Relaxed structures from a DFT study of benzene adsorbed on bare Ir(111)

They can include metastable forms and reference structures, such as a clean host or a free molecule. Learned potentials proposed many of the starting structures, and made any amorphous part.

A slab (C6H6Ir64), relaxed in rev-vdW-DF2 with the first 32 atoms held:
76
Lattice="10.9141 0 0 -5.4571 9.4519 0 0 0 28.182" pbc="T T F"
Ir 0 1.575 5.033
Ir 2.729 1.575 5.033
Ir 5.457 1.575 5.033
Ir 8.186 1.575 5.033
Ir -1.364 3.938 5.033
Ir 1.364 3.938 5.033
Ir 4.092 3.938 5.033
Ir 6.821 3.938 5.033
Ir -2.729 6.302 5.033
Ir 0 6.302 5.033
Ir 2.729 6.302 5.033
Ir 5.457 6.302 5.033
Ir -4.092 8.664 5.033
Ir -1.364 8.664 5.033
Ir 1.364 8.664 5.033
Ir 4.092 8.664 5.033
Ir 1.364 0.788 7.26
Ir 4.092 0.788 7.26
Ir 6.821 0.788 7.26
Ir 9.55 0.788 7.26
Ir 0 3.15 7.26
Ir 2.729 3.15 7.26
Ir 5.457 3.15 7.26
Ir 8.186 3.15 7.26
Ir -1.364 5.514 7.26
Ir 1.364 5.514 7.26
Ir 4.092 5.514 7.26
Ir 6.821 5.514 7.26
Ir -2.729 7.877 7.26
Ir 0 7.877 7.26
Ir 2.729 7.877 7.26
Ir 5.457 7.877 7.26
Ir 0.005 0.002 9.438
Ir -1.364 2.365 9.444
Ir 1.378 2.365 9.447
Ir -2.722 4.724 9.45
Ir 5.464 4.715 9.448
Ir -4.081 7.085 9.444
Ir 4.093 7.086 9.443
Ir 4.112 2.344 9.465
Ir 6.813 2.344 9.463
Ir 0.008 4.749 9.465
Ir 2.735 4.724 9.454
Ir -1.346 7.094 9.472
Ir 1.357 7.093 9.471
Ir -2.709 9.44 9.463
Ir 0.006 9.437 9.495
Ir 2.72 9.439 9.463
Ir 0 1.588 11.631
Ir 2.687 1.611 11.619
Ir 8.23 1.607 11.618
Ir -1.358 3.948 11.634
Ir 1.363 3.947 11.638
Ir 4.107 3.934 11.639
Ir 6.818 3.934 11.637
Ir -2.763 6.267 11.626
Ir 2.775 6.265 11.625
Ir 5.463 6.297 11.632
Ir -4.128 8.664 11.621
Ir 4.134 8.665 11.624
Ir 0.002 6.315 11.738
Ir 5.467 1.572 11.757
Ir -1.454 8.677 11.754
Ir 1.461 8.667 11.754
C 5.457 0.748 13.777
C -0.004 7.152 13.771
C -1.238 7.959 13.82
C 1.233 7.955 13.824
C -1.237 9.393 13.818
C 1.235 9.389 13.819
H 3.316 0.447 14.169
H 7.597 0.442 14.167
H 2.135 7.446 14.175
H -2.143 7.453 14.168
H 5.459 1.632 14.43
H -0.007 6.252 14.4

A slab (C6H6Ir64), relaxed in vdW-DF2 with the first 32 atoms held:
76
Lattice="11.2731 0 0 -5.6365 9.7628 0 0 0 29.1088" pbc="T T F"
Ir 0 1.627 5.198
Ir 2.818 1.627 5.198
Ir 5.637 1.627 5.198
Ir 8.455 1.627 5.198
Ir -1.409 4.068 5.198
Ir 1.409 4.068 5.198
Ir 4.227 4.068 5.198
Ir 7.045 4.068 5.198
Ir -2.818 6.509 5.198
Ir 0 6.509 5.198
Ir 2.818 6.509 5.198
Ir 5.637 6.509 5.198
Ir -4.227 8.949 5.198
Ir -1.409 8.949 5.198
Ir 1.409 8.949 5.198
Ir 4.227 8.949 5.198
Ir 1.409 0.814 7.499
Ir 4.227 0.814 7.499
Ir 7.045 0.814 7.499
Ir 9.864 0.814 7.499
Ir 0 3.254 7.499
Ir 2.818 3.254 7.499
Ir 5.637 3.254 7.499
Ir 8.455 3.254 7.499
Ir -1.409 5.695 7.499
Ir 1.409 5.695 7.499
Ir 4.227 5.695 7.499
Ir 7.045 5.695 7.499
Ir -2.818 8.136 7.499
Ir 0 8.136 7.499
Ir 2.818 8.136 7.499
Ir 5.637 8.136 7.499
Ir 0.001 0.005 9.74
Ir 1.418 2.447 9.748
Ir 9.859 2.445 9.745
Ir -4.219 7.32 9.745
Ir 4.223 7.321 9.745
Ir 4.247 2.419 9.772
Ir 7.028 2.418 9.771
Ir -2.814 4.88 9.752
Ir 0.004 4.92 9.778
Ir 2.82 4.881 9.758
Ir 5.639 4.869 9.751
Ir -1.393 7.336 9.786
Ir 1.396 7.333 9.785
Ir 2.797 9.749 9.776
Ir -2.796 9.752 9.777
Ir 0.001 9.751 9.804
Ir -0.004 1.645 12.007
Ir 2.762 1.675 11.993
Ir 8.503 1.67 11.992
Ir -1.406 4.083 12.014
Ir 1.402 4.083 12.017
Ir 4.242 4.056 12.02
Ir 7.034 4.057 12.018
Ir -2.867 6.46 12
Ir 2.874 6.458 11.999
Ir 5.639 6.504 12.01
Ir -4.277 8.95 12
Ir 4.275 8.954 12.002
Ir -0.003 6.53 12.148
Ir 5.644 1.614 12.175
Ir 1.539 8.947 12.153
Ir -1.538 8.96 12.151
C 5.633 0.707 14.253
C -0.006 7.439 14.252
C -1.246 8.238 14.314
C 1.235 8.236 14.319
C -1.246 9.665 14.308
C 1.236 9.664 14.312
H 3.494 0.408 14.644
H 7.77 0.406 14.647
H -2.143 7.731 14.646
H 2.13 7.729 14.654
H -0.007 6.525 14.843
H 5.632 1.6 14.875
